Relaxed crystal structures

Ca4CdO5 (C2/m), relaxed in r2SCAN:
{"group": "C2/m", "cell": {"a": 11.172, "b": 3.383, "c": 8.252, "beta": 119.38}, "sites": [["Ca", "4i", 0.2023, 0, 0.801], ["Ca", "4i", 0.4019, 0, 0.6043], ["Cd", "2a", 0, 0, 0], ["O", "2c", 0, 0, 0.5], ["O", "4i", 0.2015, 0, 0.302], ["O", "4i", 0.3986, 0, 0.1002]]}

Ca4MgO5 (C2/m), relaxed in r2SCAN:
{"group": "C2/m", "cell": {"a": 11.004, "b": 3.313, "c": 8.138, "beta": 119.45}, "sites": [["Ca", "4i", 0.2017, 0, 0.8045], ["Ca", "4i", 0.4012, 0, 0.6066], ["Mg", "2a", 0, 0, 0], ["O", "2c", 0, 0, 0.5], ["O", "4i", 0.1938, 0, 0.2873], ["O", "4i", 0.4076, 0, 0.0915]]}

Mg4HgO5 (C2/m), relaxed in r2SCAN:
{"group": "C2/m", "cell": {"a": 10.252, "b": 3.061, "c": 7.66, "beta": 119.93}, "sites": [["Mg", "4i", 0.1996, 0, 0.7905], ["Mg", "4i", 0.4039, 0, 0.5974], ["Hg", "2a", 0, 0, 0], ["O", "2c", 0, 0, 0.5], ["O", "4i", 0.2076, 0, 0.3187], ["O", "4i", 0.3873, 0, 0.124]]}

Ca4HgO5 (C2/m), relaxed in r2SCAN:
{"group": "C2/m", "cell": {"a": 11.259, "b": 3.416, "c": 8.308, "beta": 119.82}, "sites": [["Ca", "4i", 0.2045, 0, 0.8007], ["Ca", "4i", 0.4039, 0, 0.6052], ["Hg", "2a", 0, 0, 0], ["O", "2c", 0, 0, 0.5], ["O", "4i", 0.2029, 0, 0.307], ["O", "4i", 0.3931, 0, 0.106]]}
